Relaxed structures from a DFT study of interstitial H in amorphous In-Ga-Zn oxide (In:Ga:Zn = 4:2:3)

They can include metastable forms and reference structures, such as a clean host or a free molecule. Learned potentials proposed many of the starting structures, and made any amorphous part.

A periodic cell (Ga16HIn32O96Zn24, charge +1), relaxed in r2SCAN:
169
Lattice="13.0345 0 0 0 13.0345 0 0 0 13.0345" pbc="T T T"
Zn 8.868 0.099 0.015
H 1.761 2.244 0.15
In 12.451 6.371 0.179
O 1.08 1.562 0.334
O 10.732 7.718 0.319
In 8.132 4.194 0.405
O 12.687 4.285 0.53
O 5.904 0.223 0.694
O 7.623 8.509 0.775
In 3.191 5.495 0.912
Zn 9.037 7.057 0.947
O 8.236 11.524 0.941
O 6.264 3.321 0.986
Zn 1.678 8.481 1.328
O 8.435 1.387 1.514
O 4.801 9.973 1.452
Ga 6.637 1.604 1.615
Zn 11.38 9.063 1.592
In 11.844 12.687 1.565
O 3.354 0.723 1.722
O 12.322 10.682 1.717
In 6.192 11.468 1.728
O 12.943 7.634 1.831
O 11.6 2.041 1.86
Ga 1.622 1.024 2.038
O 8.708 5.42 2.087
O 2.919 7.184 2.147
O 2.033 10.116 2.206
Zn 12.868 3.519 2.445
O 3.467 4.16 2.43
Zn 5.287 3.828 2.624
Zn 7.778 8.923 2.695
Zn 9.178 11.289 2.727
O 9.818 9.357 2.791
O 0.53 12.782 2.792
In 9.823 1.745 2.991
Ga 0.679 10.894 3.137
O 1.246 2.388 3.195
Zn 3.675 10.357 3.205
O 10.404 12.709 3.169
O 5.819 1.861 3.27
O 7.398 10.73 3.344
Zn 4.257 0.682 3.468
O 4.941 11.901 3.472
Ga 7.801 5.633 3.662
In 0.055 6.854 3.757
O 7.339 7.461 3.793
O 0.448 4.846 3.852
Ga 3.254 7.526 3.91
O 6.258 4.702 4.043
In 2.492 3.952 4.218
O 8.569 2.979 4.252
O 4.363 8.878 4.437
O 12.648 10.102 4.498
O 1.551 7.866 4.716
In 10.705 9.328 4.7
O 2.173 11 4.676
Zn 1.001 1.26 4.815
O 10.983 1.872 4.801
O 11.387 7.349 4.774
Zn 6.166 11.117 4.776
O 3.005 0.888 4.914
O 3.337 5.946 4.903
In 6.56 2.593 5.107
In 11.127 12.828 5.335
O 4.246 3.309 5.378
O 8.499 5.8 5.391
O 9.9 11.117 5.418
Ga 9.961 3.262 5.451
O 11.055 4.731 5.479
Ga 7.562 7.801 5.608
Zn 3.274 12.151 5.707
O 0.054 0.04 5.897
O 1.41 3.032 5.866
In 5.105 5.253 5.865
Ga 10.225 6.417 5.88
In 1.22 9.605 5.861
O 6.979 9.621 5.964
O 9.329 8.301 6.134
O 6.987 0.853 6.229
In 12.963 4.408 6.236
O 4.985 11.365 6.368
In 4.945 9.109 6.509
Zn 2.426 6.69 6.612
O 6.067 7.12 6.561
In 3.175 2.082 6.798
O 6.504 3.867 6.795
In 8.574 10.633 6.906
O 2.892 8.647 7.018
O 9.268 3.219 7.17
O 0.696 6.086 7.165
O 10.353 0.204 7.266
Zn 8.108 5.032 7.26
O 2.904 13.011 7.502
O 3.899 5.685 7.609
O 0.433 10.485 7.583
In 8.516 1.16 7.681
O 9.769 6.175 7.686
In 0.955 12.471 7.694
In 5.656 12.879 7.685
O 4.887 1.831 8.095
O 12.18 3.79 8.128
O 7.788 12.158 8.222
Ga 9.86 7.931 8.434
O 2.352 2.805 8.65
Ga 6.061 3.353 8.607
Ga 10.453 3.62 8.611
O 11.697 8.021 8.561
O 9.223 9.705 8.589
O 5.164 9 8.736
Ga 11.237 0.442 8.88
O 6.973 5.179 8.866
In 5.333 6.545 8.959
O 0.015 0.705 9.064
Zn 2.947 4.738 9.057
In 3.018 8.835 9.11
Zn 12.864 9.491 9.09
O 7.286 2.037 9.205
Zn 0.491 2.842 9.168
In 12.988 6.442 9.179
O 10.195 1.869 9.358
O 1.173 8.107 9.74
O 5.21 12.375 9.675
Zn 3.748 1.979 9.809
O 4.708 4.009 9.815
O 1.201 4.897 9.918
O 2.402 10.699 9.889
O 10.777 12.081 9.943
O 9.604 4.319 10.019
O 3.574 6.962 10.042
In 8.813 11.325 10.017
O 9.384 7.522 10.191
Ga 6.116 9.176 10.335
Ga 3.545 12.026 10.357
In 8.236 5.801 10.485
O 6.611 7.349 10.482
Zn 6.407 0.55 10.669
In 8.707 2.476 10.797
O 2.711 0.611 10.854
O 12.389 9.858 10.961
O 7.288 10.362 11.018
O 8.233 0.32 11.214
Zn 0.785 0.696 11.18
O 12.986 2.544 11.174
O 12.145 6.627 11.187
Zn 2.19 7.385 11.346
In 10.903 8.372 11.275
O 5.057 1.743 11.449
O 7.241 3.87 11.497
Zn 1.181 10.434 11.564
Ga 11.503 11.528 11.578
O 5.034 8.905 11.845
O 9.984 10.341 11.826
In 5.163 3.831 11.936
In 1.161 4.209 11.859
O 0.215 12.09 11.973
O 3.847 11.623 12.182
O 2.262 9.085 12.533
O 9.672 3.014 12.614
O 3.033 3.678 12.592
O 8.07 6.134 12.573
In 6.238 7.332 12.642
O 1.567 6.187 12.739
Zn 8.273 10.027 12.73
O 10.893 0.1 12.801
In 3.982 0.588 12.818
In 11.62 2.428 12.815
Ga 3.927 9.927 12.9
O 5.023 5.722 12.989

A periodic cell (Ga16HIn32O96Zn24, charge +1), relaxed in HSE06:
169
Lattice="13.0345 0 0 0 13.0345 0 0 0 13.0345" pbc="T T T"
Zn 8.858 0.106 0.016
H 1.809 2.26 0.158
In 12.479 6.372 0.194
O 1.124 1.582 0.328
O 10.757 7.691 0.33
In 8.114 4.178 0.389
O 12.687 4.295 0.512
O 5.902 0.241 0.72
O 7.65 8.48 0.743
In 3.21 5.512 0.918
Zn 9.048 7.023 0.918
O 8.212 11.519 0.921
O 6.254 3.323 0.998
Zn 1.705 8.486 1.354
O 8.431 1.395 1.53
O 4.807 9.99 1.456
Ga 6.639 1.618 1.639
Zn 11.391 9.053 1.601
In 11.838 12.675 1.561
O 3.355 0.728 1.713
O 12.317 10.684 1.73
In 6.187 11.477 1.728
O 12.962 7.624 1.842
O 11.588 2.078 1.857
Ga 1.626 1.033 2.036
O 8.691 5.391 2.061
O 2.953 7.192 2.164
O 2.029 10.121 2.23
Zn 12.874 3.531 2.446
O 3.461 4.199 2.448
Zn 5.272 3.825 2.643
Zn 7.79 8.929 2.655
Zn 9.168 11.299 2.707
O 9.826 9.376 2.778
O 0.526 12.789 2.759
In 9.826 1.756 2.987
Ga 0.673 10.904 3.141
O 1.255 2.398 3.189
Zn 3.674 10.366 3.21
O 10.398 12.724 3.157
O 5.822 1.874 3.292
O 7.393 10.727 3.323
Zn 4.26 0.686 3.459
O 4.944 11.908 3.465
Ga 7.793 5.62 3.639
O 7.346 7.447 3.729
O 0.453 4.863 3.846
In 0.064 6.863 3.77
Ga 3.264 7.536 3.931
O 6.255 4.698 4.055
O 8.57 2.984 4.246
In 2.482 3.977 4.227
O 4.349 8.902 4.467
O 12.661 10.084 4.495
O 1.553 7.867 4.731
In 10.715 9.342 4.672
O 2.157 11.028 4.687
Zn 1.009 1.274 4.812
O 10.954 1.885 4.799
O 11.401 7.361 4.769
Zn 6.142 11.089 4.762
O 3.011 0.899 4.909
O 3.335 5.962 4.929
In 6.577 2.624 5.108
O 8.518 5.775 5.349
In 11.102 12.855 5.333
O 4.218 3.342 5.398
Ga 9.953 3.292 5.446
O 9.926 11.124 5.426
O 11.063 4.748 5.518
Ga 7.537 7.823 5.531
Zn 3.282 12.16 5.714
O 0.024 0.057 5.873
O 1.404 3.046 5.867
In 5.095 5.277 5.885
Ga 10.205 6.452 5.853
In 1.237 9.617 5.853
O 6.966 9.636 5.949
O 9.3 8.324 6.01
O 6.981 0.897 6.251
In 12.954 4.399 6.272
O 4.988 11.388 6.371
O 6.063 7.132 6.456
In 4.962 9.088 6.549
Zn 2.427 6.713 6.629
In 3.173 2.073 6.776
O 6.482 3.882 6.795
In 8.584 10.591 6.872
O 2.896 8.653 7.027
O 9.258 3.225 7.163
Zn 8.087 5.066 7.233
O 0.732 6.033 7.217
O 10.346 0.22 7.263
O 2.854 0.002 7.485
O 0.454 10.497 7.57
In 8.517 1.157 7.674
O 3.887 5.686 7.656
O 9.718 6.244 7.654
In 0.917 12.489 7.659
In 5.682 12.872 7.676
O 4.873 1.839 8.097
O 12.167 3.728 8.127
O 7.808 12.132 8.187
Ga 9.89 7.921 8.481
O 9.251 9.682 8.549
Ga 6.071 3.328 8.594
Ga 10.439 3.587 8.604
O 11.722 7.993 8.562
O 2.327 2.736 8.658
O 5.141 9.178 8.737
Ga 11.209 0.427 8.886
Zn 2.859 4.619 8.947
O 7.01 5.138 8.88
O 13.015 0.676 9.058
In 3.053 8.857 9.109
Zn 12.883 9.481 9.066
O 7.284 2.019 9.194
Zn 0.448 2.765 9.19
In 5.239 6.262 9.21
In 13.03 6.457 9.208
O 10.165 1.853 9.356
O 1.203 8.117 9.725
O 5.187 12.439 9.657
Zn 3.724 1.867 9.783
O 4.733 4.106 9.805
O 1.202 4.883 9.934
O 2.411 10.686 9.924
O 9.617 4.31 10.014
In 8.808 11.289 9.973
O 10.738 12.077 9.954
O 3.61 7.088 10.137
O 9.419 7.52 10.229
Ga 6.105 9.139 10.302
Ga 3.562 11.997 10.372
In 8.27 5.8 10.468
O 6.599 7.312 10.464
Zn 6.402 0.577 10.665
In 8.696 2.474 10.794
O 2.7 0.562 10.888
O 12.389 9.863 10.934
O 7.32 10.308 10.963
O 8.215 0.343 11.223
O 12.982 2.535 11.206
O 12.195 6.659 11.209
Zn 0.792 0.692 11.276
In 10.935 8.373 11.307
O 5.011 1.753 11.434
Zn 2.162 7.416 11.371
O 7.217 3.83 11.504
Zn 1.173 10.43 11.563
Ga 11.487 11.521 11.576
O 10.004 10.319 11.84
In 1.17 4.206 11.868
O 5.107 8.913 11.876
In 5.148 3.812 11.951
O 0.186 12.074 12.006
O 3.921 11.614 12.18
O 8.072 6.102 12.542
O 9.659 3.019 12.601
O 3.032 3.693 12.605
In 6.262 7.315 12.63
O 2.279 9.105 12.555
Zn 8.262 10.027 12.703
O 10.887 0.105 12.819
In 3.998 0.566 12.825
In 11.596 2.459 12.825
O 1.582 6.18 12.755
Ga 3.959 9.916 12.896
O 5.024 5.723 12.963

A periodic cell (Ga16HIn32O96Zn24, charge -1), relaxed in r2SCAN:
169
Lattice="13.0345 0 0 0 13.0345 0 0 0 13.0345" pbc="T T T"
In 11.693 2.744 0.105
In 12.571 6.449 0.082
O 12.855 4.43 0.317
O 10.776 7.707 0.257
In 8.233 4.204 0.367
O 0.098 1.244 0.611
O 5.694 0.327 0.798
O 7.643 8.471 0.821
In 3.246 5.533 0.948
Zn 9.1 7.067 0.95
O 8.076 11.475 0.865
O 6.334 3.395 1.013
Zn 1.759 8.477 1.256
In 12.022 12.506 1.319
O 8.324 1.229 1.507
Zn 11.427 9.021 1.547
O 4.772 10.025 1.474
O 2.989 0.935 1.647
Ga 6.582 1.665 1.646
O 12.477 10.558 1.708
In 6.129 11.536 1.726
O 13.021 7.654 1.778
O 8.671 5.466 2.033
Ga 1.253 1.214 2.054
O 11.136 2.936 2.149
O 3.018 7.234 2.179
O 2.072 10.008 2.345
O 3.489 4.192 2.479
Zn 5.337 3.954 2.642
Zn 9.178 11.335 2.578
Zn 7.799 8.979 2.707
O 9.822 9.434 2.662
In 9.732 1.651 2.942
O 10.508 12.68 2.949
O 0.474 12.754 2.919
O 5.665 1.936 3.243
Zn 3.717 10.379 3.239
Ga 0.713 10.873 3.189
Zn 4.069 0.752 3.291
O 0.983 2.495 3.325
O 7.385 10.802 3.333
Zn 12.361 3.653 3.407
O 4.881 12.004 3.476
Ga 7.927 5.661 3.689
In 0.071 7.021 3.748
O 7.696 7.522 3.933
Ga 3.325 7.585 3.933
O 6.298 4.86 4.038
O 0.593 5.057 4.108
O 8.371 2.809 4.172
O 11.104 7.192 4.219
In 2.49 3.996 4.252
O 4.442 8.937 4.487
O 12.676 9.867 4.47
In 10.675 9.198 4.579
O 2.127 11.053 4.735
O 10.725 1.699 4.825
O 1.619 7.837 4.831
Zn 6.203 11.246 4.777
O 2.982 0.955 4.883
Zn 0.994 1.236 4.863
O 3.458 6.014 4.92
In 6.436 2.546 5.105
O 11.272 4.335 5.126
O 9.937 11.013 5.243
In 11.137 12.747 5.212
Ga 9.774 3.267 5.307
O 8.854 5.36 5.26
O 4.253 3.365 5.416
Zn 3.312 12.219 5.649
Ga 7.677 8.002 5.708
Ga 10.532 6.163 5.76
O 0.004 0.029 5.925
O 1.415 3.064 5.932
In 5.199 5.331 5.875
In 1.253 9.612 5.897
O 7.158 9.78 6.036
O 6.923 0.839 6.258
In 0.011 4.566 6.335
H 12.118 6.373 6.325
O 9.493 8.025 6.272
O 5.006 11.425 6.33
O 6.208 7.208 6.508
Zn 2.587 6.818 6.594
In 5.064 9.189 6.575
In 3.147 2.121 6.814
O 6.518 3.859 6.768
In 8.753 10.966 6.923
O 2.97 8.743 7.025
O 9.278 3.186 7.087
Zn 8.117 5.026 7.142
O 10.189 12.925 7.198
O 2.892 0.028 7.465
O 1.222 5.824 7.506
O 4.013 5.705 7.632
O 9.947 5.778 7.623
O 0.413 10.485 7.579
In 8.52 1.224 7.664
In 0.962 12.456 7.705
In 5.611 12.905 7.729
O 4.83 1.91 8.132
Ga 9.942 7.957 8.198
O 12.25 3.989 8.276
O 7.712 12.23 8.282
Ga 10.415 3.979 8.439
O 11.775 7.954 8.381
O 9.362 9.786 8.468
Ga 6.083 3.362 8.598
O 2.243 2.827 8.721
Zn 2.607 4.757 8.667
O 5.136 9.417 8.731
Ga 11.129 0.36 8.78
O 7.054 5.154 8.818
O 12.922 0.682 8.942
O 10.146 1.853 9.148
In 3.037 9.028 9.11
Zn 12.83 9.455 9.059
O 7.273 2.053 9.207
Zn 0.329 2.631 9.209
In 13.022 6.426 9.196
In 5.232 6.207 9.267
O 1.213 8.166 9.679
O 5.098 12.515 9.707
O 4.791 4.117 9.843
Zn 3.688 2.086 9.867
O 9.399 7.484 9.911
O 2.304 10.866 9.868
O 10.704 12.057 9.924
In 8.758 11.28 9.988
O 9.685 4.287 10.06
O 3.759 7.338 10.118
O 1.505 5.278 10.188
Ga 6.032 9.142 10.303
In 8.295 5.787 10.42
Ga 3.466 12.135 10.443
O 6.603 7.328 10.471
Zn 6.383 0.639 10.647
In 8.827 2.437 10.741
O 12.316 9.818 10.909
O 2.592 0.71 10.988
O 7.251 10.313 10.959
O 12.111 6.673 11.105
O 8.19 0.334 11.182
O 0.059 2.544 11.205
Zn 2.185 7.174 11.17
In 10.798 8.325 11.191
O 5.011 1.798 11.432
O 7.323 3.835 11.496
Zn 1.116 10.378 11.538
Ga 11.394 11.445 11.543
Zn 0.676 0.724 11.564
O 9.877 10.196 11.73
In 1.331 4.127 11.878
O 5.146 8.978 11.947
In 5.257 3.848 11.983
O 0.129 11.998 12.016
O 3.845 11.712 12.23
O 8.184 6.162 12.493
O 2.286 9.17 12.506
O 9.712 2.89 12.63
In 6.304 7.342 12.641
O 3.193 3.717 12.652
Zn 8.179 9.98 12.682
In 3.857 0.739 12.842
O 1.688 6.311 12.8
O 10.693 12.739 12.802
Ga 3.931 9.981 12.893
Zn 8.791 0.045 13.006
O 5.093 5.753 13.011

A periodic cell (Ga16HIn32O96Zn24, charge -1), relaxed in HSE06:
169
Lattice="13.0345 0 0 0 13.0345 0 0 0 13.0345" pbc="T T T"
In 11.688 2.77 0.125
In 12.588 6.462 0.077
O 12.846 4.447 0.282
O 10.791 7.701 0.253
In 8.223 4.204 0.357
O 0.059 1.244 0.617
O 5.688 0.331 0.841
O 7.652 8.453 0.806
In 3.258 5.545 0.947
Zn 9.107 7.05 0.922
O 8.059 11.463 0.864
O 6.342 3.396 1.025
Zn 1.772 8.47 1.271
In 12.007 12.498 1.337
O 8.324 1.226 1.521
O 4.771 10.042 1.468
O 2.978 0.945 1.62
Zn 11.432 9.008 1.565
Ga 6.588 1.673 1.662
O 12.468 10.559 1.724
In 6.128 11.534 1.734
O 13.022 7.634 1.792
Ga 1.244 1.214 2.035
O 8.653 5.464 2.021
O 11.13 2.941 2.157
O 3.041 7.232 2.189
O 2.061 9.989 2.378
O 3.489 4.22 2.488
Zn 9.171 11.332 2.575
Zn 5.335 3.955 2.653
Zn 7.807 8.972 2.695
O 9.831 9.434 2.684
In 9.726 1.663 2.943
O 0.483 12.749 2.892
O 10.492 12.69 2.958
Zn 3.715 10.381 3.235
Ga 0.706 10.873 3.196
Zn 4.07 0.754 3.272
O 5.671 1.943 3.258
O 0.985 2.494 3.308
O 7.378 10.794 3.326
Zn 12.362 3.643 3.425
O 4.879 12.003 3.476
Ga 7.923 5.662 3.684
In 0.079 7.01 3.759
O 7.701 7.521 3.931
Ga 3.323 7.588 3.943
O 6.295 4.873 4.046
O 0.598 5.057 4.112
O 8.363 2.813 4.174
In 2.489 4.003 4.25
O 11.133 7.213 4.259
O 4.432 8.944 4.501
O 12.681 9.878 4.486
In 10.692 9.211 4.59
Zn 1.012 1.231 4.842
O 10.692 1.702 4.822
O 1.614 7.84 4.833
O 2.12 11.07 4.75
Zn 6.188 11.228 4.771
O 2.993 0.963 4.873
O 3.457 6.024 4.934
In 6.441 2.555 5.112
O 11.276 4.326 5.13
O 8.863 5.355 5.247
In 11.099 12.765 5.219
Ga 9.764 3.277 5.307
O 9.948 11.009 5.271
O 4.243 3.376 5.418
Ga 7.675 8.005 5.701
Zn 3.319 12.231 5.655
Ga 10.535 6.154 5.762
O 13.006 0.04 5.878
O 1.418 3.072 5.921
In 5.19 5.333 5.877
In 1.27 9.617 5.889
O 7.154 9.78 6.035
O 6.932 0.865 6.275
In 0.008 4.554 6.348
H 12.128 6.35 6.343
O 9.482 8.023 6.279
O 5.013 11.436 6.346
O 6.202 7.214 6.487
Zn 2.585 6.811 6.607
In 5.065 9.186 6.579
In 3.142 2.126 6.805
O 6.505 3.867 6.766
In 8.743 10.956 6.922
O 2.977 8.738 7.027
O 9.275 3.185 7.087
Zn 8.115 5.02 7.139
O 10.176 12.937 7.202
O 2.836 0.051 7.442
O 1.211 5.819 7.517
O 4.019 5.701 7.642
O 9.945 5.771 7.615
O 0.45 10.495 7.572
In 0.916 12.481 7.642
In 8.52 1.231 7.674
In 5.637 12.914 7.724
O 4.822 1.906 8.117
Ga 9.954 7.955 8.192
O 12.237 3.946 8.254
O 7.722 12.221 8.277
Ga 10.411 3.983 8.431
O 11.784 7.952 8.375
O 9.369 9.783 8.454
Ga 6.075 3.36 8.592
O 2.245 2.826 8.716
Zn 2.596 4.753 8.671
O 5.144 9.402 8.728
Ga 11.103 0.36 8.79
O 7.05 5.159 8.818
O 12.893 0.673 8.907
Zn 12.84 9.462 9.041
In 3.051 9.02 9.103
O 10.117 1.845 9.156
O 7.263 2.057 9.2
Zn 0.327 2.613 9.207
In 0.012 6.459 9.205
In 5.228 6.189 9.278
O 1.228 8.177 9.676
O 5.093 12.545 9.687
O 4.802 4.114 9.848
Zn 3.682 2.059 9.858
O 9.418 7.479 9.904
O 2.35 10.829 9.899
O 10.678 12.063 9.938
O 9.667 4.284 10.044
In 8.764 11.244 9.97
O 3.772 7.342 10.116
O 1.502 5.29 10.196
Ga 6.033 9.124 10.301
In 8.3 5.792 10.402
Ga 3.483 12.123 10.443
O 6.602 7.316 10.468
Zn 6.379 0.663 10.642
In 8.817 2.446 10.748
O 12.31 9.819 10.891
O 7.257 10.3 10.935
O 2.603 0.683 11.002
O 12.134 6.696 11.107
O 8.177 0.376 11.205
O 0.09 2.543 11.208
Zn 2.2 7.176 11.174
In 10.809 8.321 11.189
O 4.994 1.802 11.452
O 7.311 3.821 11.506
Zn 1.118 10.373 11.527
Ga 11.389 11.435 11.543
Zn 0.684 0.72 11.584
O 9.875 10.174 11.712
In 1.331 4.135 11.874
In 5.25 3.846 11.985
O 5.168 8.965 11.953
O 0.121 11.992 12.001
O 3.897 11.704 12.22
O 8.187 6.147 12.471
O 2.295 9.185 12.527
O 9.721 2.918 12.626
O 3.19 3.767 12.644
In 6.316 7.326 12.633
Zn 8.175 9.981 12.671
In 3.878 0.705 12.844
O 1.697 6.328 12.813
O 10.682 12.68 12.83
Ga 3.948 9.974 12.885
Zn 8.786 0.038 13.01
O 5.106 5.752 13.015

A periodic cell (Ga16HIn32O96Zn24, charge -1), relaxed in r2SCAN:
169
Lattice="13.0345 0 0 0 13.0345 0 0 0 13.0345" pbc="T T T"
Zn 8.897 0.091 0.052
O 12.692 4.052 0.187
O 0.461 1.097 0.42
In 8.179 4.107 0.391
In 12.525 6.279 0.4
O 10.707 7.583 0.414
O 5.768 0.291 0.789
O 7.621 8.436 0.822
O 12.166 10.718 0.84
In 3.21 5.442 0.888
O 8.166 11.494 0.919
Zn 9.03 6.943 0.999
O 6.263 3.337 1.054
Zn 0.914 9.79 1.27
Zn 11.276 9.123 1.512
O 4.709 10.073 1.496
In 12.022 12.727 1.486
O 8.343 1.24 1.632
H 2.72 8.004 1.649
O 3.174 0.984 1.689
Ga 6.582 1.624 1.7
In 6.169 11.516 1.727
O 13.004 8.103 1.781
O 11.441 2.112 1.854
Ga 1.421 1.296 1.968
O 8.657 5.325 2.08
Zn 12.625 3.629 2.242
O 3.135 7.316 2.191
O 12.38 5.489 2.391
O 3.455 4.362 2.575
Zn 5.239 3.86 2.702
Zn 7.811 8.894 2.712
Zn 9.146 11.299 2.707
O 9.842 9.389 2.803
O 1.837 10.514 2.778
O 0.506 12.959 2.944
In 9.825 1.67 3.001
Zn 3.684 10.524 3.148
O 10.483 12.629 3.079
O 1.048 2.659 3.174
O 7.348 10.694 3.316
Zn 4.104 0.784 3.412
O 5.74 1.92 3.355
O 4.922 12.029 3.504
In 0.037 6.984 3.565
Ga 7.871 5.54 3.71
O 7.496 7.398 3.834
Ga 3.309 7.772 4.004
O 6.298 4.647 4.117
Ga 0.827 11.459 4.057
O 8.64 2.972 4.217
In 2.305 4.337 4.303
O 4.374 9.162 4.505
O 12.609 10.129 4.606
O 1.544 7.845 4.712
In 10.7 9.286 4.729
Zn 0.81 1.393 4.75
Zn 6.146 11.098 4.767
O 2.884 0.875 4.885
O 10.925 1.787 4.866
O 3.58 6.233 4.941
O 11.569 7.39 4.947
In 6.737 2.57 5.095
O 8.745 5.498 5.331
O 9.752 11.07 5.297
In 11.013 12.75 5.284
Ga 10.043 3.33 5.422
O 3.879 3.524 5.514
O 11.281 4.686 5.537
O 2.038 11.095 5.464
O 0.016 12.766 5.513
Ga 7.575 7.894 5.617
Zn 3.488 12.282 5.796
In 5.152 5.258 5.925
Ga 10.341 6.352 5.887
O 7.025 9.672 6.001
O 9.358 8.187 6.104
In 1.064 9.358 6.058
O 7.104 0.849 6.241
In 0.162 4.381 6.326
O 0.946 2.468 6.366
O 5.108 11.436 6.419
O 6.129 7.15 6.486
Zn 2.564 6.705 6.622
In 4.994 9.14 6.628
In 3.034 2.074 6.814
O 6.516 3.816 6.773
In 8.606 10.729 6.957
O 2.917 8.612 7.074
O 9.376 3.19 7.163
Zn 8.15 4.999 7.237
O 10.309 12.949 7.278
In 0.98 12.311 7.38
O 1.103 5.835 7.509
O 2.876 0.031 7.574
In 8.63 1.139 7.696
O 3.985 5.694 7.701
O 9.778 6.109 7.677
O 0.268 10.38 7.668
In 5.75 12.951 7.748
O 4.864 1.867 8.071
O 7.803 12.154 8.304
O 12.274 4.021 8.372
O 11.753 7.834 8.425
Ga 9.903 7.868 8.411
O 9.293 9.654 8.545
Ga 6.1 3.294 8.6
Ga 10.534 3.578 8.636
O 12.995 0.562 8.679
O 2.326 2.842 8.749
Zn 2.619 4.754 8.745
O 5.132 9.186 8.775
Ga 11.239 0.216 8.889
O 7.046 5.103 8.862
Zn 0.43 2.46 8.964
O 7.321 1.98 9.162
In 3.041 8.781 9.185
Zn 12.769 9.344 9.158
O 10.249 1.759 9.276
In 5.229 6.158 9.329
In 12.889 6.255 9.292
O 5.199 12.409 9.679
Zn 3.764 2.008 9.817
O 4.805 4.038 9.844
O 1.171 8.036 9.76
O 2.491 10.658 9.908
O 9.635 4.21 10.052
In 8.85 11.207 10.073
O 10.771 11.971 10.065
O 1.44 5.155 10.224
O 9.427 7.441 10.163
O 3.683 7.118 10.284
Ga 6.056 9.118 10.353
Ga 3.544 12.049 10.377
In 8.285 5.73 10.484
O 6.598 7.293 10.517
Zn 6.394 0.424 10.782
In 8.717 2.371 10.771
O 2.729 0.644 10.9
O 0.026 2.362 10.993
O 12.32 9.664 11.012
O 7.273 10.285 11.012
Zn 1.995 6.912 11.196
O 8.216 0.261 11.252
O 12.172 6.547 11.322
Zn 0.844 0.638 11.422
O 5.092 1.724 11.43
In 10.867 8.212 11.417
Zn 1.169 10.279 11.384
O 7.275 3.799 11.506
O 0.241 11.947 11.62
Ga 11.523 11.344 11.769
In 1.238 3.922 11.861
O 9.921 10.192 11.858
In 5.219 3.776 11.98
O 5.079 8.94 11.959
O 3.987 11.716 12.187
O 9.628 2.795 12.624
O 3.15 3.587 12.641
O 8.09 6.071 12.564
In 11.64 2.242 12.736
In 6.254 7.3 12.665
Zn 8.213 9.965 12.749
O 10.86 0.026 12.785
In 3.898 0.708 12.828
O 2.165 9.41 12.833
O 1.58 6.101 12.886
Ga 3.905 10.01 12.891
O 5.048 5.693 13.001
